Relaxed structures: Pm-3m KMgF3(100) on P42/mnm MgF2(110)

5 cells of KMgF3(100) on 4 of MgF2(110), with [02-1] along [1-12]; the film is strained by +3.9% and −3.1% in the plane and +0.0% along its normal. The learned potential PET-MAD placed the film on the substrate, for up to three pairs of terminations. DFT then relaxed up to 6 Å on each side of the interface, with the rest of the substrate held and the rest of the film rigid, and the same atoms of each slab alone.

The interface (171 F, 25 K and 73 Mg atoms), relaxed in r2SCAN+rVV10:
269
Lattice="6.0533 6.4861 0 -6.0533 6.4861 0 0 0 51.84" pbc="T T F"
F -0.003 0.006 6.735
F -3.029 6.492 6.735
F -0.003 6.492 6.735
F 3.024 6.492 6.735
F -1.512 2.018 7.933
F 1.515 2.018 7.933
F -1.511 4.469 7.922
F 1.515 4.469 7.922
Mg -4.542 6.487 7.886
Mg -1.515 6.487 7.886
Mg 1.512 6.487 7.886
Mg 4.538 6.487 7.886
F -1.512 8.504 7.933
F 1.515 8.504 7.933
F -1.511 10.955 7.922
F 1.515 10.955 7.922
Mg -3.025 3.244 8.14
Mg 0.002 3.243 8.14
Mg 3.028 3.244 8.14
Mg 0.002 9.73 8.14
F -3.029 6.482 9.292
F -0.002 6.482 9.292
F 3.025 6.482 9.292
F -0.002 12.968 9.292
F -3.027 3.248 10.048
F 0 3.248 10.048
F 3.027 3.248 10.048
F 0 9.734 10.048
Mg 0 0 11.264
Mg -1.513 3.245 11.345
Mg 1.513 3.245 11.345
F -4.539 5.201 11.303
F -1.513 5.201 11.303
F 1.514 5.201 11.303
F 4.541 5.201 11.303
Mg -3.026 6.486 11.264
Mg 0 6.486 11.264
Mg 3.027 6.486 11.264
F -4.54 7.774 11.297
F -1.513 7.774 11.297
F 1.514 7.774 11.297
F 4.54 7.774 11.297
Mg -1.513 9.731 11.345
Mg 1.513 9.731 11.345
F -3.027 3.243 12.595
F 0 3.243 12.595
F 3.027 3.243 12.595
F 0 9.729 12.595
F 0 0 13.279
F -3.027 6.486 13.279
F 0 6.486 13.279
F 3.027 6.486 13.279
F -1.513 1.963 14.559
F 1.513 1.963 14.559
Mg -3.027 3.243 14.559
Mg 0 3.243 14.559
Mg 3.027 3.243 14.559
F -1.513 4.523 14.559
F 1.513 4.523 14.559
Mg -4.54 6.486 14.559
Mg -1.513 6.486 14.559
Mg 1.513 6.486 14.559
Mg 4.54 6.486 14.559
F -1.513 8.45 14.559
F 1.513 8.45 14.559
Mg 0 9.729 14.559
F -1.513 11.009 14.559
F 1.513 11.009 14.559
F 0 0 15.838
F -3.027 6.486 15.838
F 0 6.486 15.838
F 3.027 6.486 15.838
F -3.027 3.243 16.522
F 0 3.243 16.522
F 3.027 3.243 16.522
F 0 9.729 16.522
Mg 0 0 17.802
Mg -1.513 3.243 17.802
Mg 1.513 3.243 17.802
F -4.54 5.206 17.802
F -1.513 5.206 17.802
F 1.513 5.206 17.802
F 4.54 5.206 17.802
Mg -3.027 6.486 17.802
Mg 0 6.486 17.802
Mg 3.027 6.486 17.802
F -4.54 7.766 17.802
F -1.513 7.766 17.802
F 1.513 7.766 17.802
F 4.54 7.766 17.802
Mg -1.513 9.729 17.802
Mg 1.513 9.729 17.802
F -3.027 3.243 19.081
F 0 3.243 19.081
F 3.027 3.243 19.081
F 0 9.729 19.081
F 0 0 19.765
F -3.027 6.486 19.765
F 0 6.486 19.765
F 3.027 6.486 19.765
F 1.521 1.962 21.047
Mg -3.029 3.249 21.044
Mg 0.001 3.236 21.044
Mg 3.022 3.252 21.023
F 1.506 4.527 21.026
F -1.522 8.448 21.05
F 1.52 8.444 21.028
Mg 0.004 9.72 21.022
F -1.506 11.009 21.048
F 1.505 11.01 21.044
F -1.521 1.963 21.055
F -1.507 4.522 21.053
Mg -4.54 6.486 21.071
Mg -1.505 6.484 21.077
Mg 1.513 6.486 21.069
Mg 4.532 6.488 21.076
F -0.011 0.031 22.355
F -3.017 6.454 22.355
F 0.024 6.504 22.386
F 3.003 6.465 22.385
F 0.022 3.241 23.002
F 3.01 3.31 22.971
F 0.013 9.665 22.969
F 3 9.733 23.002
Mg -1.515 9.728 24.189
Mg -1.517 3.244 24.271
Mg 1.558 3.22 24.285
F -4.59 5.227 24.285
F -1.45 5.192 24.316
F 4.554 5.209 24.288
F -4.492 7.747 24.28
F -1.528 7.762 24.278
F 4.473 7.782 24.313
Mg 1.461 9.753 24.286
Mg -0.003 0.078 24.358
Mg -3.025 6.411 24.359
Mg 3.044 6.445 24.407
Mg -0.017 6.526 24.409
F 1.482 5.207 24.47
F 1.548 7.764 24.464
F 0.044 3.076 25.501
F -3.08 3.414 25.501
F -2.934 9.519 25.52
F -0.1 9.933 25.52
F -2.841 6.42 26.318
F 5.865 6.569 26.315
F 3.18 6.056 26.436
F -0.137 6.901 26.422
Mg -2.323 8.111 27.045
Mg -0.743 11.375 27.044
Mg 1.517 6.486 27.317
Mg 0.314 2.88 27.382
Mg -3.367 3.622 27.379
F -1.524 3.261 27.585
F 0.999 4.647 27.561
F 2.027 8.329 27.557
F -4.125 8.43 27.57
F 1.064 11.035 27.568
F -1.528 9.74 27.671
F -2.044 7.597 29.121
F -1.012 11.885 29.123
K -4.555 6.491 29.209
F 0.216 2.563 29.336
F -3.271 3.94 29.334
K -0.928 5.202 29.33
F 1.504 6.493 29.294
K 3.931 7.796 29.341
K 2.706 3.896 29.365
K 0.298 9.087 29.355
Mg -2.131 7.768 31.203
F -3.931 8.444 31.213
F -1.525 9.737 31.19
F 0.878 11.033 31.211
Mg -0.921 11.707 31.203
F -0.307 0.649 31.279
Mg 0.288 2.594 31.279
F -1.527 3.252 31.317
Mg -3.341 3.911 31.278
F 0.891 4.55 31.274
F 3.314 5.842 31.262
F -2.746 5.855 31.277
Mg 1.5 6.495 31.273
F -0.314 7.146 31.259
F 2.108 8.44 31.274
F 0.289 2.603 33.237
F -3.343 3.901 33.237
K 2.711 3.901 33.237
K -0.921 5.198 33.237
K -4.553 6.495 33.237
F 1.5 6.495 33.237
F -2.132 7.792 33.237
K 3.921 7.792 33.237
K 0.289 9.089 33.237
F -0.921 11.684 33.237
F -0.316 0.657 35.213
Mg 0.289 2.603 35.213
F -1.527 3.252 35.213
Mg -3.343 3.901 35.213
F 0.895 4.549 35.213
F -2.737 5.846 35.213
F 3.316 5.846 35.213
Mg 1.5 6.495 35.213
F -0.316 7.144 35.213
Mg -2.132 7.792 35.213
F -3.948 8.441 35.213
F 2.105 8.441 35.213
F -1.527 9.738 35.213
F 0.895 11.035 35.213
Mg -0.921 11.684 35.213
F 0.289 2.603 37.188
F -3.343 3.901 37.188
K 2.711 3.901 37.188
K -0.921 5.198 37.188
K -4.553 6.495 37.188
F 1.5 6.495 37.188
F -2.132 7.792 37.188
K 3.921 7.792 37.188
K 0.289 9.089 37.188
F -0.921 11.684 37.188
F -0.316 0.657 39.164
Mg 0.289 2.603 39.164
F -1.527 3.252 39.164
Mg -3.343 3.901 39.164
F 0.895 4.549 39.164
F -2.737 5.846 39.164
F 3.316 5.846 39.164
Mg 1.5 6.495 39.164
F -0.316 7.144 39.164
Mg -2.132 7.792 39.164
F -3.948 8.441 39.164
F 2.105 8.441 39.164
F -1.527 9.738 39.164
F 0.895 11.035 39.164
Mg -0.921 11.684 39.164
F 0.287 2.604 41.147
F -3.345 3.901 41.147
K 2.707 3.898 41.135
K -0.925 5.196 41.135
K -4.557 6.493 41.135
F 1.498 6.495 41.147
F -2.134 7.793 41.147
K 3.918 7.79 41.135
K 0.286 9.087 41.135
F -0.924 11.684 41.147
F -0.317 0.659 43.12
Mg 0.286 2.606 43.138
F -1.53 3.253 43.12
Mg -3.346 3.903 43.138
F 0.893 4.551 43.12
F -2.739 5.848 43.12
F 3.313 5.848 43.12
Mg 1.497 6.497 43.138
F -0.319 7.145 43.12
Mg -2.135 7.794 43.138
F -3.951 8.442 43.12
F 2.104 8.443 43.12
F -1.528 9.74 43.12
F 0.891 11.037 43.12
Mg -0.925 11.686 43.138
K 2.709 3.903 45.035
K -0.923 5.2 45.035
K -4.555 6.497 45.035
K 3.919 7.794 45.035
K 0.287 9.091 45.035
F 0.286 2.606 45.112
F -3.346 3.903 45.112
F 1.497 6.497 45.112
F -2.135 7.795 45.112
F -0.925 11.686 45.112

The strained slab of Pm-3m KMgF3(100) alone (75 F, 25 K and 25 Mg atoms), relaxed in r2SCAN+rVV10:
125
Lattice="6.0533 6.4861 0 -6.0533 6.4861 0 0 0 32" pbc="T T F"
F -1.532 3.252 7.023
F 3.311 5.848 7.023
F -0.322 7.144 7.024
F -3.953 8.441 7.021
F 0.889 11.035 7.025
F -0.322 0.659 7.168
Mg 0.285 2.604 7.212
Mg -3.347 3.902 7.211
F 0.889 4.552 7.167
F -2.745 5.848 7.164
Mg 1.495 6.497 7.212
Mg -2.138 7.794 7.211
F 2.099 8.443 7.164
F -1.535 9.739 7.166
Mg -0.926 11.686 7.212
F 0.286 2.604 9.148
F -3.346 3.902 9.148
K 2.706 3.904 9.096
K -0.924 5.199 9.089
K -4.556 6.491 9.098
F 1.496 6.498 9.149
F -2.139 7.792 9.148
K 3.917 7.795 9.096
K 0.286 9.09 9.092
F -0.926 11.685 9.149
F -0.317 0.658 11.123
Mg 0.288 2.605 11.128
F -1.529 3.25 11.118
Mg -3.343 3.902 11.129
F 0.891 4.551 11.123
F -2.74 5.846 11.124
F 3.313 5.846 11.117
Mg 1.498 6.497 11.128
F -0.318 7.145 11.117
Mg -2.133 7.794 11.128
F -3.949 8.442 11.117
F 2.101 8.441 11.124
F -1.528 9.738 11.123
F 0.893 11.037 11.116
Mg -0.923 11.685 11.129
F 0.288 2.603 13.105
F -3.344 3.901 13.105
K 2.71 3.901 13.105
K -0.922 5.198 13.105
K -4.554 6.495 13.105
F 1.499 6.495 13.105
F -2.133 7.792 13.105
K 3.92 7.792 13.105
K 0.288 9.089 13.105
F -0.922 11.684 13.105
F -0.317 0.657 15.08
Mg 0.288 2.603 15.08
F -1.528 3.252 15.08
Mg -3.344 3.901 15.08
F 0.894 4.549 15.08
F -2.738 5.846 15.08
F 3.315 5.846 15.08
Mg 1.499 6.495 15.08
F -0.317 7.144 15.08
Mg -2.133 7.792 15.08
F -3.949 8.441 15.08
F 2.104 8.441 15.08
F -1.528 9.738 15.08
F 0.894 11.035 15.08
Mg -0.922 11.684 15.08
F 0.288 2.603 17.056
F -3.344 3.901 17.056
K 2.71 3.901 17.056
K -0.922 5.198 17.056
K -4.554 6.495 17.056
F 1.499 6.495 17.056
F -2.133 7.792 17.056
K 3.92 7.792 17.056
K 0.288 9.089 17.056
F -0.922 11.684 17.056
F -0.317 0.657 19.031
Mg 0.288 2.603 19.031
F -1.528 3.252 19.031
Mg -3.344 3.901 19.031
F 0.894 4.549 19.031
F -2.738 5.846 19.031
F 3.315 5.846 19.031
Mg 1.499 6.495 19.031
F -0.317 7.144 19.031
Mg -2.133 7.792 19.031
F -3.949 8.441 19.031
F 2.104 8.441 19.031
F -1.528 9.738 19.031
F 0.894 11.035 19.031
Mg -0.922 11.684 19.031
F 0.286 2.604 21.015
F -3.346 3.901 21.015
K 2.706 3.898 21.002
K -0.926 5.196 21.002
K -4.558 6.493 21.002
F 1.497 6.495 21.015
F -2.135 7.793 21.015
K 3.917 7.79 21.002
K 0.285 9.087 21.002
F -0.925 11.684 21.015
F -0.318 0.659 22.988
Mg 0.285 2.606 23.005
F -1.531 3.253 22.987
Mg -3.347 3.903 23.005
F 0.892 4.551 22.988
F -2.74 5.848 22.988
F 3.311 5.848 22.987
Mg 1.496 6.497 23.005
F -0.321 7.145 22.987
Mg -2.136 7.794 23.005
F -3.953 8.442 22.987
F 2.103 8.443 22.988
F -1.529 9.74 22.988
F 0.89 11.037 22.987
Mg -0.926 11.686 23.005
K 2.708 3.903 24.902
K -0.925 5.2 24.902
K -4.556 6.497 24.902
K 3.918 7.794 24.902
K 0.286 9.091 24.902
F 0.285 2.606 24.979
F -3.347 3.903 24.979
F 1.496 6.497 24.979
F -2.136 7.795 24.979
F -0.926 11.686 24.979

The interface (171 F, 25 K and 73 Mg atoms), relaxed in r2SCAN+rVV10:
269
Lattice="6.0533 6.4861 0 -6.0533 6.4861 0 0 0 53.76" pbc="T T F"
F -0.003 0.006 7.422
F -3.029 6.492 7.422
F -0.003 6.492 7.422
F 3.024 6.492 7.422
F -1.512 2.018 8.62
F 1.515 2.018 8.62
F -1.511 4.469 8.609
F 1.515 4.469 8.609
Mg -4.542 6.487 8.573
Mg -1.515 6.487 8.573
Mg 1.512 6.487 8.573
Mg 4.538 6.487 8.573
F -1.512 8.504 8.62
F 1.515 8.504 8.62
F -1.511 10.955 8.609
F 1.515 10.955 8.609
Mg -3.025 3.244 8.828
Mg 0.002 3.243 8.828
Mg 3.028 3.244 8.828
Mg 0.002 9.73 8.828
F -3.029 6.482 9.979
F -0.002 6.482 9.979
F 3.025 6.482 9.979
F -0.002 12.968 9.979
F -3.027 3.248 10.735
F 0 3.248 10.735
F 3.027 3.248 10.735
F 0 9.734 10.735
Mg 0 0 11.951
Mg -1.513 3.245 12.032
Mg 1.513 3.245 12.032
F -4.539 5.201 11.99
F -1.513 5.201 11.99
F 1.514 5.201 11.99
F 4.541 5.201 11.99
Mg -3.026 6.486 11.951
Mg 0 6.486 11.951
Mg 3.027 6.486 11.951
F -4.54 7.774 11.984
F -1.513 7.774 11.984
F 1.514 7.774 11.984
F 4.54 7.774 11.984
Mg -1.513 9.731 12.032
Mg 1.513 9.731 12.032
F -3.027 3.243 13.282
F 0 3.243 13.282
F 3.027 3.243 13.282
F 0 9.729 13.282
F 0 0 13.966
F -3.027 6.486 13.966
F 0 6.486 13.966
F 3.027 6.486 13.966
F -1.513 1.963 15.246
F 1.513 1.963 15.246
Mg -3.027 3.243 15.246
Mg 0 3.243 15.246
Mg 3.027 3.243 15.246
F -1.513 4.523 15.246
F 1.513 4.523 15.246
Mg -4.54 6.486 15.246
Mg -1.513 6.486 15.246
Mg 1.513 6.486 15.246
Mg 4.54 6.486 15.246
F -1.513 8.45 15.246
F 1.513 8.45 15.246
Mg 0 9.729 15.246
F -1.513 11.009 15.246
F 1.513 11.009 15.246
F 0 0 16.525
F -3.027 6.486 16.525
F 0 6.486 16.525
F 3.027 6.486 16.525
F -3.027 3.243 17.209
F 0 3.243 17.209
F 3.027 3.243 17.209
F 0 9.729 17.209
Mg 0 0 18.489
Mg -1.513 3.243 18.489
Mg 1.513 3.243 18.489
F -4.54 5.206 18.489
F -1.513 5.206 18.489
F 1.513 5.206 18.489
F 4.54 5.206 18.489
Mg -3.027 6.486 18.489
Mg 0 6.486 18.489
Mg 3.027 6.486 18.489
F -4.54 7.766 18.489
F -1.513 7.766 18.489
F 1.513 7.766 18.489
F 4.54 7.766 18.489
Mg -1.513 9.729 18.489
Mg 1.513 9.729 18.489
F -3.027 3.243 19.768
F 0 3.243 19.768
F 3.027 3.243 19.768
F 0 9.729 19.768
F 0 0 20.452
F -3.027 6.486 20.452
F 0 6.486 20.452
F 3.027 6.486 20.452
F -1.512 1.96 21.749
F 1.512 1.962 21.735
F -1.509 4.53 21.73
F 1.508 4.53 21.747
Mg -4.544 6.488 21.678
Mg -1.504 6.487 21.689
F -1.516 8.447 21.734
Mg 0.001 9.73 21.738
F -1.514 11.014 21.743
F 1.515 11.014 21.728
Mg -3.021 3.244 21.767
Mg -0.002 3.245 21.777
Mg 3.021 3.25 21.755
Mg 1.538 6.487 21.778
Mg 4.51 6.488 21.764
F 1.517 8.446 21.751
F -6.027 6.505 22.983
F -3.027 6.479 22.971
F -0.029 6.482 23.017
F 3.028 6.481 23.112
F 3.001 3.222 23.714
F -2.999 3.298 23.728
F 0.002 9.736 23.693
F -0.006 3.256 23.759
Mg 0.001 0.003 24.876
Mg -3.029 6.485 24.859
Mg -0.002 6.543 24.934
F -1.553 7.744 25.05
Mg 1.497 9.738 25.046
Mg -1.509 9.753 25.026
Mg 1.52 3.253 25.122
F 4.598 5.245 25.053
F -4.537 5.26 25.064
F -4.524 7.715 25.14
F 1.497 7.75 25.077
Mg -1.512 3.252 25.166
F -1.515 5.289 25.21
F 1.429 5.256 25.178
F 4.606 7.74 25.16
Mg 3.033 6.477 25.342
F 3.07 3.356 26.235
F -0.017 9.675 26.242
F 2.97 9.744 26.242
F 0.026 3.208 26.322
F 3.072 6.506 27.244
K -0.495 1.204 28.396
K 0.728 4.748 28.394
F -0.522 7.339 28.406
K 1.887 8.877 28.389
K -1.619 9.94 28.425
F 1.938 2.16 28.526
F 0.768 11.524 28.456
F -1.681 3.659 28.567
K -2.9 6.122 28.59
F 4.915 5.561 30.299
F 1.385 6.803 30.285
Mg 1.952 2.269 30.442
F 2.564 4.287 30.358
Mg -0.455 7.445 30.381
F 3.745 8.078 30.402
F 0.131 9.419 30.394
Mg 0.709 11.406 30.398
F 0.133 2.939 30.51
Mg -1.695 3.596 30.469
F -3.526 4.242 30.52
F -1.066 5.531 30.53
F -4.729 6.834 30.549
F -2.268 8.123 30.493
Mg 3.151 6.186 30.56
K -0.458 1.012 32.446
F 1.966 2.332 32.436
F -1.7 3.553 32.446
K 0.716 4.864 32.443
K -2.898 6.186 32.437
F -0.413 7.478 32.41
K 1.921 8.821 32.425
K -1.67 10.029 32.422
F 0.662 11.369 32.416
F 3.148 6.176 32.459
Mg 1.944 2.291 34.418
F 0.128 2.939 34.418
Mg -1.688 3.588 34.418
F -3.504 4.236 34.418
F 2.549 4.236 34.418
F -1.083 5.534 34.418
F 4.97 5.533 34.418
Mg 3.154 6.182 34.418
F -4.715 6.831 34.418
F 1.338 6.831 34.418
Mg -0.478 7.479 34.418
F -2.294 8.128 34.418
F 3.76 8.128 34.418
F 0.128 9.425 34.418
Mg 0.733 11.371 34.418
K -0.478 0.993 36.394
F 1.944 2.291 36.394
F -1.688 3.588 36.394
K 0.733 4.885 36.394
K -2.899 6.182 36.394
F 3.154 6.182 36.394
F -0.478 7.479 36.394
K 1.944 8.777 36.394
K -1.688 10.074 36.394
F 0.733 11.371 36.394
Mg 1.944 2.291 38.37
F 0.128 2.939 38.37
Mg -1.688 3.588 38.37
F -3.504 4.236 38.37
F 2.549 4.236 38.37
F -1.083 5.534 38.37
F 4.97 5.533 38.37
Mg 3.154 6.182 38.37
F -4.715 6.831 38.37
F 1.338 6.831 38.37
Mg -0.478 7.479 38.37
F -2.294 8.128 38.37
F 3.76 8.128 38.37
F 0.128 9.425 38.37
Mg 0.733 11.371 38.37
K -0.478 0.993 40.345
F 1.944 2.291 40.345
F -1.688 3.588 40.345
K 0.733 4.885 40.345
K -2.899 6.182 40.345
F 3.154 6.182 40.345
F -0.478 7.479 40.345
K 1.944 8.777 40.345
K -1.688 10.074 40.345
F 0.733 11.371 40.345
Mg 1.944 2.292 42.322
F 0.126 2.938 42.332
Mg -1.688 3.589 42.322
F -3.506 4.235 42.332
F 2.547 4.238 42.325
F -1.085 5.535 42.325
F 4.969 5.533 42.332
Mg 3.155 6.183 42.322
F -4.717 6.832 42.325
F 1.337 6.83 42.332
Mg -0.477 7.481 42.322
F -2.295 8.127 42.332
F 3.758 8.129 42.325
F 0.126 9.426 42.325
Mg 0.734 11.372 42.322
K -0.481 0.994 44.346
F 1.941 2.293 44.3
F -1.691 3.59 44.3
K 0.73 4.885 44.346
K -2.902 6.182 44.346
F 3.152 6.184 44.3
F -0.48 7.482 44.3
K 1.94 8.777 44.346
K -1.692 10.074 44.346
F 0.73 11.373 44.3
Mg 1.942 2.291 46.237
Mg -1.69 3.589 46.237
Mg 3.152 6.183 46.237
Mg -0.48 7.48 46.237
Mg 0.731 11.372 46.237
F 2.541 4.237 46.273
F -1.091 5.535 46.273
F -4.723 6.832 46.273
F 3.752 8.129 46.273
F 0.12 9.426 46.273
F 0.127 2.941 46.429
F -3.505 4.238 46.429
F 4.969 5.535 46.429
F 1.337 6.832 46.429
F -2.295 8.13 46.429

The strained slab of Pm-3m KMgF3(100) alone (75 F, 25 K and 25 Mg atoms), relaxed in r2SCAN+rVV10:
125
Lattice="6.0533 6.4861 0 -6.0533 6.4861 0 0 0 32" pbc="T T F"
F 1.943 2.311 7.021
F -1.687 3.602 7.021
F 3.154 6.2 7.021
F -0.477 7.498 7.021
F 0.733 11.387 7.021
K -0.479 1.018 7.099
K 0.735 4.897 7.099
K -2.899 6.199 7.098
K 1.943 8.791 7.098
K -1.686 10.092 7.098
Mg 1.945 2.308 8.99
F 0.128 2.956 9.019
Mg -1.688 3.606 8.99
F -3.504 4.254 9.017
F 2.55 4.254 9.012
F -1.083 5.551 9.009
F 4.971 5.551 9.017
Mg 3.155 6.2 8.99
F -4.715 6.848 9.008
F 1.339 6.848 9.018
Mg -0.477 7.497 8.989
F -2.293 8.145 9.017
F 3.76 8.146 9.012
F 0.128 9.443 9.012
Mg 0.734 11.389 8.989
K -0.477 1.01 10.997
F 1.945 2.307 10.985
F -1.688 3.606 10.985
K 0.735 4.903 10.998
K -2.898 6.2 10.996
F 3.156 6.2 10.985
F -0.477 7.496 10.985
K 1.944 8.794 10.997
K -1.687 10.091 10.997
F 0.734 11.389 10.985
Mg 1.946 2.308 12.968
F 0.13 2.956 12.968
Mg -1.686 3.605 12.968
F -3.502 4.253 12.968
F 2.551 4.253 12.968
F -1.081 5.551 12.968
F 4.972 5.551 12.968
Mg 3.156 6.199 12.968
F -4.713 6.848 12.968
F 1.34 6.848 12.968
Mg -0.476 7.496 12.968
F -2.292 8.145 12.968
F 3.762 8.145 12.968
F 0.13 9.442 12.968
Mg 0.735 11.388 12.968
K -0.476 1.01 14.944
F 1.946 2.308 14.944
F -1.686 3.605 14.944
K 0.735 4.902 14.944
K -2.897 6.199 14.944
F 3.156 6.199 14.944
F -0.476 7.496 14.944
K 1.946 8.794 14.944
K -1.686 10.091 14.944
F 0.735 11.388 14.944
Mg 1.946 2.308 16.92
F 0.13 2.956 16.92
Mg -1.686 3.605 16.92
F -3.502 4.253 16.92
F 2.551 4.253 16.92
F -1.081 5.551 16.92
F 4.972 5.551 16.92
Mg 3.156 6.199 16.92
F -4.713 6.848 16.92
F 1.34 6.848 16.92
Mg -0.476 7.496 16.92
F -2.292 8.145 16.92
F 3.762 8.145 16.92
F 0.13 9.442 16.92
Mg 0.735 11.388 16.92
K -0.476 1.01 18.895
F 1.946 2.308 18.895
F -1.686 3.605 18.895
K 0.735 4.902 18.895
K -2.897 6.199 18.895
F 3.156 6.199 18.895
F -0.476 7.496 18.895
K 1.946 8.794 18.895
K -1.686 10.091 18.895
F 0.735 11.388 18.895
Mg 1.946 2.309 20.872
F 0.129 2.955 20.882
Mg -1.686 3.606 20.872
F -3.503 4.252 20.882
F 2.55 4.255 20.875
F 4.971 5.55 20.882
F -1.082 5.552 20.875
Mg 3.157 6.2 20.872
F -4.714 6.849 20.875
F 1.339 6.847 20.882
Mg -0.475 7.498 20.872
F -2.293 8.144 20.882
F 3.76 8.146 20.875
F 0.128 9.443 20.875
Mg 0.736 11.389 20.872
F 1.943 2.31 22.85
F -1.689 3.607 22.85
F 3.154 6.201 22.85
F -0.478 7.499 22.85
F 0.732 11.39 22.85
K -0.479 1.01 22.896
K 0.732 4.902 22.896
K -2.9 6.199 22.896
K 1.942 8.794 22.896
K -1.69 10.091 22.896
Mg 1.944 2.308 24.787
Mg -1.688 3.606 24.787
F 2.543 4.254 24.823
F -1.089 5.552 24.823
Mg 3.154 6.2 24.787
F -4.721 6.849 24.823
Mg -0.478 7.497 24.787
F 3.754 8.146 24.823
F 0.122 9.443 24.823
Mg 0.733 11.389 24.787
F 0.129 2.958 24.979
F -3.503 4.255 24.979
F 4.972 5.552 24.979
F 1.34 6.849 24.979
F -2.292 8.147 24.979
